Relaxed structures: P6/mmm TaB2(0001) on Pnma BaSi2O5(100)

9 cells of TaB2(0001) on 2 of BaSi2O5(100), with [2-1-10] along [01-1]; the film is strained by −0.9% and −4.4% in the plane and +2.6% along its normal. The learned potential PET-MAD placed the film on the substrate, for up to three pairs of terminations. DFT then relaxed up to 6 Å on each side of the interface, with the rest of the substrate held and the rest of the film rigid, and the same atoms of each slab alone.

The interface (72 B, 12 Ba, 60 O, 24 Si and 36 Ta atoms), relaxed in r2SCAN+rVV10:
204
Lattice="4.5807 7.658 0 -4.5807 7.658 0 0 0 48" pbc="T T F"
Ba -1.319 9.575 7.383
Ba 3.262 9.575 7.383
O 1.185 3.424 7.731
O -3.397 8.065 7.728
O 1.184 8.065 7.728
O 1.185 11.082 7.731
O 0.204 5.745 8.703
O 0.204 13.403 8.703
Si 0.653 4.213 8.986
Si -3.927 7.277 8.985
Si 0.653 7.277 8.985
Si 0.653 11.871 8.986
O -0.703 3.428 9.512
O -0.7 8.063 9.513
O 3.881 8.063 9.513
O -0.703 11.086 9.512
O 1.588 4.273 10.337
O -2.988 7.214 10.333
O 1.592 7.214 10.333
O 1.588 11.931 10.337
Si -1.661 3.472 10.837
Si -1.66 8.017 10.836
Si 2.921 8.017 10.836
Si -1.661 11.13 10.837
O -2.103 9.573 11.116
O 2.478 9.573 11.116
O -1.083 4.107 12.157
O -1.083 7.38 12.157
O 3.498 7.38 12.157
O -1.083 11.765 12.157
Ba 0.996 5.744 12.727
Ba 0.996 13.401 12.727
Ba -0.996 1.914 13.902
Ba -0.996 9.572 13.902
O 1.083 3.551 14.473
O -3.498 7.936 14.473
O 1.083 7.936 14.473
O 1.083 11.209 14.473
O -2.433 5.744 15.494
O 2.148 5.744 15.494
Si 1.669 4.201 15.788
Si -2.912 7.286 15.788
Si 1.669 7.286 15.788
Si 1.669 11.859 15.788
O -1.591 3.376 16.285
O -1.591 8.111 16.285
O 2.99 8.111 16.285
O -1.591 11.034 16.285
O 0.7 4.282 17.104
O -3.881 7.205 17.104
O 0.7 7.205 17.104
O 0.7 11.94 17.104
Si -0.622 3.457 17.601
Si -0.622 8.03 17.601
Si 3.959 8.03 17.601
Si -0.622 11.115 17.601
O -0.142 1.914 17.895
O -0.142 9.572 17.895
O -1.207 4.107 18.916
O -1.207 7.38 18.916
O 3.373 7.38 18.916
O -1.207 11.765 18.916
Ba -3.287 5.743 19.486
Ba 1.294 5.744 19.486
Ba -1.294 9.572 20.662
Ba 3.287 9.572 20.662
O 1.176 3.541 21.202
O -3.396 7.941 21.208
O 1.176 7.944 21.202
O 1.185 11.203 21.207
O 0.159 5.743 22.256
O 0.157 13.4 22.253
Si 0.609 4.185 22.524
Si -3.97 7.297 22.528
Si 0.608 7.3 22.524
Si 0.611 11.845 22.528
O -0.716 3.376 23.029
O -0.717 8.108 23.029
O 3.867 8.112 23.025
O -0.713 11.03 23.026
O 1.581 4.231 23.836
O -3.006 7.249 23.846
O 1.58 7.255 23.837
O 1.576 11.893 23.845
Si -1.662 3.439 24.369
Si -1.663 8.045 24.368
Si 2.926 8.044 24.367
Si -1.655 11.098 24.367
O -2.114 9.573 24.674
O 2.467 9.57 24.676
O -1.119 4.233 25.621
O 3.471 7.247 25.616
O -1.119 7.253 25.621
O -1.11 11.895 25.616
Ba 0.971 5.742 25.97
Ba 1.004 13.399 26.025
B -0.339 2.328 28.963
B -0.337 4.038 28.971
B -1.869 4.882 28.969
B 1.187 4.877 29.008
B -1.869 6.589 28.969
B 1.187 6.595 29.008
B -3.396 7.432 28.974
B -0.337 7.433 28.971
B 2.709 7.434 28.968
B -3.395 9.146 28.959
B -0.339 9.144 28.963
B 2.711 9.143 28.962
B -1.87 9.987 28.962
B 1.185 9.983 28.959
B -1.872 11.696 28.968
B 1.184 11.697 28.974
B -0.342 12.539 28.981
B -0.342 14.248 28.982
Ta -0.343 0.632 30.644
Ta -1.867 3.182 30.641
Ta -1.867 8.29 30.641
Ta -0.343 10.839 30.644
Ta 1.186 3.177 30.656
Ta -3.395 5.736 30.664
Ta -0.344 5.736 30.657
Ta 2.715 5.736 30.657
Ta 1.186 8.295 30.656
B -0.342 2.329 32.306
B -0.342 4.036 32.308
B -1.868 4.881 32.308
B 1.185 4.881 32.308
B -1.868 6.591 32.308
B 1.185 6.59 32.308
B -3.395 7.436 32.309
B -0.342 7.436 32.308
B 2.713 7.436 32.308
B -3.395 9.141 32.307
B -0.342 9.142 32.306
B 2.713 9.143 32.306
B -1.868 9.986 32.306
B 1.186 9.989 32.307
B -1.868 11.694 32.308
B 1.186 11.694 32.309
B -0.341 12.539 32.309
B -0.341 14.248 32.309
Ta -0.341 0.63 34.003
Ta -1.868 3.183 34.003
Ta 1.186 3.183 34.003
Ta -3.395 5.736 34.003
Ta -0.341 5.736 34.003
Ta 2.712 5.736 34.003
Ta -1.868 8.288 34.003
Ta 1.186 8.288 34.003
Ta -0.341 10.841 34.003
B -0.341 2.329 35.702
B -0.342 4.037 35.701
B -1.868 4.882 35.702
B 1.186 4.882 35.702
B -1.868 6.59 35.701
B 1.185 6.59 35.701
B -3.395 7.434 35.702
B -0.341 7.434 35.702
B 2.713 7.434 35.702
B -3.395 9.142 35.701
B -0.342 9.142 35.701
B 2.712 9.142 35.701
B -1.868 9.987 35.702
B 1.186 9.987 35.702
B -1.868 11.695 35.701
B 1.185 11.695 35.701
B -0.341 12.54 35.702
B -0.342 14.248 35.701
Ta -0.34 0.629 37.42
Ta -1.867 3.182 37.42
Ta 1.186 3.182 37.42
Ta -3.394 5.734 37.42
Ta -0.34 5.734 37.42
Ta 2.713 5.734 37.42
Ta -1.867 8.287 37.42
Ta 1.187 8.287 37.42
Ta -0.34 10.84 37.42
B -0.342 2.329 39.074
B -0.341 4.037 39.075
B -1.869 4.881 39.074
B 1.185 4.881 39.074
B -1.868 6.59 39.075
B 1.185 6.59 39.075
B -3.396 7.434 39.074
B -0.342 7.434 39.074
B 2.712 7.434 39.074
B -3.395 9.143 39.075
B -0.341 9.143 39.075
B 2.712 9.143 39.075
B -1.869 9.986 39.074
B 1.185 9.986 39.074
B -1.868 11.695 39.075
B 1.185 11.695 39.075
B -0.342 12.539 39.074
B -0.341 14.248 39.075
Ta -0.343 0.631 40.65
Ta -1.87 3.183 40.65
Ta 1.184 3.183 40.65
Ta -3.397 5.736 40.65
Ta -0.343 5.736 40.65
Ta 2.711 5.736 40.65
Ta -1.87 8.288 40.65
Ta 1.184 8.289 40.65
Ta -0.343 10.841 40.65

The strained slab of P6/mmm TaB2(0001) alone (72 B and 36 Ta atoms), relaxed in r2SCAN+rVV10:
108
Lattice="4.5807 7.658 0 -4.5807 7.658 0 0 0 25.6" pbc="T T F"
B -0.341 2.329 6.978
B -0.341 4.039 6.977
B -1.868 4.882 6.978
B 1.186 4.882 6.978
B -1.868 6.592 6.978
B 1.186 6.592 6.978
B -3.395 7.434 6.978
B -0.341 7.434 6.978
B 2.713 7.434 6.978
B -3.395 9.145 6.978
B -0.341 9.145 6.978
B 2.713 9.145 6.978
B -1.868 9.987 6.978
B 1.186 9.987 6.978
B -1.868 11.697 6.978
B 1.186 11.697 6.978
B -0.341 12.54 6.978
B -0.341 14.25 6.978
Ta -0.341 0.632 8.657
Ta -1.868 3.184 8.657
Ta 1.186 3.184 8.657
Ta -3.395 5.737 8.657
Ta -0.341 5.737 8.657
Ta 2.713 5.737 8.657
Ta -1.868 8.29 8.657
Ta 1.186 8.29 8.657
Ta -0.341 10.842 8.657
B -0.341 2.331 10.312
B -0.341 4.038 10.312
B -1.868 4.883 10.312
B 1.186 4.883 10.312
B -1.868 6.59 10.312
B 1.186 6.59 10.312
B -3.395 7.436 10.312
B -0.341 7.436 10.312
B 2.713 7.436 10.312
B -3.395 9.143 10.312
B -0.341 9.143 10.312
B 2.713 9.143 10.312
B -1.868 9.989 10.312
B 1.186 9.989 10.312
B -1.868 11.696 10.312
B 1.186 11.696 10.312
B -0.341 12.541 10.312
B -0.341 14.248 10.312
Ta -0.341 0.631 12.004
Ta -1.868 3.184 12.004
Ta 1.186 3.184 12.004
Ta -3.395 5.737 12.004
Ta -0.341 5.737 12.004
Ta 2.713 5.737 12.004
Ta -1.868 8.29 12.004
Ta 1.186 8.29 12.004
Ta -0.341 10.842 12.004
B -0.341 2.33 13.703
B -0.341 4.038 13.702
B -1.867 4.883 13.703
B 1.186 4.883 13.703
B -1.868 6.591 13.702
B 1.186 6.591 13.702
B -3.394 7.435 13.703
B -0.341 7.435 13.703
B 2.713 7.436 13.703
B -3.395 9.144 13.702
B -0.341 9.144 13.702
B 2.713 9.144 13.702
B -1.868 9.988 13.703
B 1.186 9.988 13.703
B -1.868 11.696 13.702
B 1.186 11.696 13.702
B -0.341 12.541 13.703
B -0.341 14.249 13.702
Ta -0.34 0.63 15.421
Ta -1.867 3.183 15.421
Ta 1.187 3.183 15.421
Ta -3.394 5.736 15.421
Ta -0.34 5.736 15.421
Ta 2.714 5.736 15.421
Ta -1.867 8.288 15.421
Ta 1.187 8.288 15.421
Ta -0.34 10.841 15.421
B -0.342 2.33 17.075
B -0.341 4.038 17.076
B -1.869 4.882 17.075
B 1.185 4.882 17.075
B -1.868 6.591 17.076
B 1.186 6.591 17.076
B -3.396 7.435 17.075
B -0.342 7.435 17.075
B 2.712 7.435 17.075
B -3.395 9.144 17.076
B -0.341 9.144 17.076
B 2.713 9.144 17.076
B -1.869 9.988 17.075
B 1.185 9.988 17.075
B -1.868 11.696 17.076
B 1.186 11.696 17.076
B -0.342 12.54 17.075
B -0.341 14.249 17.076
Ta -0.342 0.632 18.651
Ta -1.869 3.184 18.651
Ta 1.184 3.184 18.651
Ta -3.396 5.737 18.651
Ta -0.342 5.737 18.651
Ta 2.711 5.737 18.651
Ta -1.869 8.29 18.651
Ta 1.184 8.29 18.651
Ta -0.342 10.842 18.651

The interface (72 B, 12 Ba, 60 O, 24 Si and 36 Ta atoms), relaxed in r2SCAN+rVV10:
204
Lattice="4.5807 7.658 0 -4.5807 7.658 0 0 0 48" pbc="T T F"
Ba -1.319 9.575 7.046
Ba 3.262 9.575 7.046
O 1.185 3.424 7.395
O -3.397 8.065 7.392
O 1.184 8.065 7.392
O 1.185 11.082 7.395
O 0.204 5.745 8.367
O 0.204 13.403 8.367
Si 0.653 4.213 8.65
Si -3.927 7.277 8.649
Si 0.653 7.277 8.649
Si 0.653 11.871 8.65
O -0.703 3.428 9.176
O -0.7 8.063 9.177
O 3.881 8.063 9.177
O -0.703 11.086 9.176
O 1.588 4.273 10
O -2.988 7.214 9.997
O 1.592 7.214 9.997
O 1.588 11.931 10
Si -1.661 3.472 10.5
Si -1.66 8.017 10.5
Si 2.921 8.017 10.5
Si -1.661 11.13 10.5
O -2.103 9.573 10.78
O 2.478 9.573 10.78
O -1.083 4.107 11.821
O -1.083 7.38 11.821
O 3.498 7.38 11.821
O -1.083 11.765 11.821
Ba 0.996 5.744 12.391
Ba 0.996 13.401 12.391
Ba -0.996 1.914 13.566
Ba -0.996 9.572 13.566
O 1.083 3.551 14.136
O -3.498 7.936 14.136
O 1.083 7.936 14.136
O 1.083 11.209 14.136
O -2.433 5.744 15.158
O 2.148 5.744 15.158
Si 1.669 4.201 15.452
Si -2.912 7.286 15.452
Si 1.669 7.286 15.452
Si 1.669 11.859 15.452
O -1.591 3.376 15.948
O -1.591 8.111 15.948
O 2.99 8.111 15.948
O -1.591 11.034 15.948
O 0.7 4.282 16.768
O -3.881 7.205 16.768
O 0.7 7.205 16.768
O 0.7 11.94 16.768
Si -0.622 3.457 17.264
Si -0.622 8.03 17.264
Si 3.959 8.03 17.264
Si -0.622 11.115 17.264
O -0.142 1.914 17.558
O -0.142 9.572 17.558
O -1.207 4.107 18.58
O -1.207 7.38 18.58
O 3.373 7.38 18.58
O -1.207 11.765 18.58
Ba -3.287 5.743 19.15
Ba 1.294 5.744 19.15
Ba -1.294 9.572 20.325
Ba 3.287 9.572 20.325
O 1.18 3.542 20.892
O -3.403 7.937 20.895
O 1.177 7.946 20.892
O 1.179 11.208 20.897
O 0.165 5.743 21.942
O 0.144 13.401 21.95
Si 0.615 4.187 22.218
Si -3.972 7.297 22.221
Si 0.613 7.301 22.217
Si 0.611 11.848 22.223
O -0.709 3.381 22.731
O -0.712 8.105 22.729
O 3.874 8.118 22.735
O -0.703 11.027 22.739
O 1.59 4.242 23.529
O -2.997 7.233 23.533
O 1.587 7.248 23.529
O 1.587 11.915 23.533
Si -1.658 3.447 24.07
Si -1.661 8.04 24.069
Si 2.919 8.059 24.07
Si -1.66 11.086 24.072
O -2.143 9.564 24.35
O 2.438 9.583 24.349
O -1.115 4.218 25.337
O -1.118 7.268 25.335
O 3.453 7.289 25.341
O -1.128 11.856 25.345
Ba 0.969 5.744 25.658
Ba 0.938 13.403 25.663
Ta 0.35 3.22 29.238
Ta -1.182 5.767 29.243
Ta -2.712 8.313 29.238
Ta 0.351 8.314 29.238
Ta 3.401 8.307 29.213
Ta -1.18 10.884 29.212
Ta 1.869 10.878 29.238
Ta 1.874 5.767 29.278
Ta 0.348 13.425 29.284
B 0.345 1.514 30.792
B -1.18 2.358 30.787
B -1.18 4.063 30.799
B 1.874 4.059 30.805
B -2.704 4.913 30.809
B 0.344 4.913 30.807
B -2.704 6.621 30.809
B 0.344 6.62 30.807
B 3.4 6.624 30.811
B -4.235 7.474 30.807
B -1.18 7.47 30.798
B 1.874 7.474 30.805
B -1.18 9.175 30.787
B 1.875 9.172 30.792
B -2.706 10.019 30.791
B 0.345 10.019 30.792
B 0.346 11.717 30.807
B -1.181 12.567 30.811
Ta 0.346 3.212 32.48
Ta -1.18 5.767 32.481
Ta 1.872 5.767 32.48
Ta -2.707 8.322 32.482
Ta 0.346 8.322 32.48
Ta 3.4 8.322 32.483
Ta -1.181 10.869 32.483
Ta 1.874 10.869 32.481
Ta 0.348 13.425 32.48
B 0.346 1.515 34.182
B -1.18 2.36 34.182
B -1.181 4.068 34.182
B 1.873 4.068 34.182
B -2.707 4.912 34.182
B 0.347 4.912 34.182
B -2.708 6.621 34.182
B 0.346 6.621 34.182
B 3.4 6.621 34.182
B -4.234 7.465 34.182
B -1.18 7.465 34.182
B 1.874 7.465 34.182
B -1.181 9.173 34.182
B 1.873 9.173 34.182
B -2.707 10.018 34.182
B 0.347 10.018 34.182
B 0.346 11.726 34.182
B -1.18 12.57 34.182
Ta 0.347 3.214 35.88
Ta -1.18 5.766 35.88
Ta 1.873 5.766 35.88
Ta -2.707 8.319 35.88
Ta 0.347 8.319 35.88
Ta 3.4 8.319 35.88
Ta -1.18 10.872 35.88
Ta 1.873 10.872 35.88
Ta 0.347 13.424 35.88
B 0.347 1.515 37.573
B -1.18 2.36 37.573
B -1.18 4.067 37.573
B 1.874 4.067 37.573
B -2.707 4.913 37.573
B 0.347 4.913 37.573
B -2.707 6.62 37.573
B 0.347 6.62 37.573
B 3.401 6.62 37.573
B -4.234 7.466 37.573
B -1.18 7.466 37.573
B 1.873 7.466 37.573
B -1.18 9.173 37.573
B 1.874 9.173 37.573
B -2.707 10.018 37.573
B 0.347 10.018 37.573
B 0.347 11.725 37.573
B -1.18 12.571 37.573
Ta 0.347 3.212 39.267
Ta -1.179 5.765 39.267
Ta 1.874 5.765 39.267
Ta -2.706 8.318 39.267
Ta 0.347 8.318 39.267
Ta 3.401 8.318 39.267
Ta -1.18 10.87 39.267
Ta 1.874 10.87 39.267
Ta 0.347 13.423 39.267
B 0.349 1.511 40.935
B -1.177 2.36 40.934
B -1.178 4.064 40.935
B 1.876 4.064 40.935
B -2.704 4.912 40.934
B 0.35 4.912 40.934
B -2.704 6.617 40.935
B 0.349 6.617 40.935
B 3.403 6.617 40.935
B -4.231 7.465 40.934
B -1.177 7.465 40.934
B 1.877 7.465 40.934
B -1.178 9.169 40.935
B 1.876 9.169 40.935
B -2.704 10.018 40.934
B 0.35 10.018 40.934
B 0.349 11.722 40.935
B -1.177 12.57 40.934

The strained slab of P6/mmm TaB2(0001) alone (72 B and 36 Ta atoms), relaxed in r2SCAN+rVV10:
108
Lattice="4.5807 7.658 0 -4.5807 7.658 0 0 0 25.6" pbc="T T F"
Ta 0.348 3.215 6.958
Ta -1.179 5.768 6.958
Ta 1.875 5.768 6.958
Ta -2.706 8.32 6.958
Ta 0.348 8.32 6.958
Ta 3.402 8.32 6.958
Ta -1.179 10.873 6.958
Ta 1.875 10.873 6.958
Ta 0.348 13.426 6.958
B 0.348 1.514 8.515
B -1.179 2.363 8.515
B -1.179 4.067 8.515
B 1.875 4.067 8.515
B -2.706 4.916 8.515
B 0.348 4.916 8.515
B -2.706 6.62 8.515
B 0.348 6.62 8.515
B 3.402 6.62 8.515
B -4.233 7.469 8.515
B -1.179 7.469 8.515
B 1.875 7.469 8.515
B -1.179 9.172 8.515
B 1.875 9.172 8.515
B -2.706 10.021 8.515
B 0.348 10.021 8.515
B 0.348 11.725 8.515
B -1.179 12.574 8.515
Ta 0.348 3.215 10.195
Ta -1.179 5.768 10.195
Ta 1.875 5.768 10.195
Ta -2.706 8.32 10.195
Ta 0.348 8.32 10.195
Ta 3.402 8.32 10.195
Ta -1.179 10.873 10.195
Ta 1.875 10.873 10.195
Ta 0.348 13.426 10.195
B 0.348 1.516 11.897
B -1.179 2.361 11.898
B -1.179 4.069 11.897
B 1.875 4.069 11.897
B -2.705 4.914 11.898
B 0.348 4.914 11.898
B -2.706 6.622 11.897
B 0.348 6.622 11.897
B 3.401 6.622 11.897
B -4.232 7.466 11.898
B -1.178 7.466 11.898
B 1.875 7.466 11.898
B -1.179 9.174 11.897
B 1.875 9.174 11.897
B -2.705 10.019 11.898
B 0.348 10.019 11.898
B 0.348 11.727 11.897
B -1.178 12.572 11.898
Ta 0.348 3.215 13.595
Ta -1.179 5.768 13.595
Ta 1.875 5.768 13.595
Ta -2.706 8.32 13.595
Ta 0.348 8.32 13.595
Ta 3.402 8.32 13.595
Ta -1.179 10.873 13.595
Ta 1.875 10.873 13.595
Ta 0.348 13.426 13.595
B 0.348 1.516 15.288
B -1.179 2.362 15.288
B -1.178 4.068 15.288
B 1.875 4.069 15.288
B -2.706 4.914 15.288
B 0.348 4.914 15.288
B -2.705 6.621 15.288
B 0.348 6.621 15.288
B 3.402 6.621 15.288
B -4.233 7.467 15.288
B -1.179 7.467 15.288
B 1.875 7.467 15.288
B -1.178 9.174 15.288
B 1.875 9.174 15.288
B -2.706 10.02 15.288
B 0.348 10.02 15.288
B 0.349 11.726 15.288
B -1.179 12.572 15.288
Ta 0.349 3.214 16.982
Ta -1.178 5.766 16.982
Ta 1.876 5.766 16.982
Ta -2.705 8.319 16.982
Ta 0.349 8.319 16.982
Ta 3.403 8.319 16.982
Ta -1.178 10.872 16.982
Ta 1.876 10.872 16.982
Ta 0.349 13.424 16.982
B -1.176 2.361 18.649
B -2.702 4.914 18.649
B 0.351 4.914 18.649
B -4.229 7.466 18.649
B -1.176 7.466 18.649
B 1.878 7.466 18.649
B -2.703 10.019 18.649
B 0.351 10.019 18.649
B -1.176 12.572 18.649
B 0.351 1.513 18.651
B -1.176 4.065 18.651
B 1.878 4.065 18.651
B -2.703 6.618 18.651
B 0.351 6.618 18.651
B 3.405 6.618 18.651
B -1.176 9.171 18.651
B 1.878 9.171 18.651
B 0.351 11.723 18.651
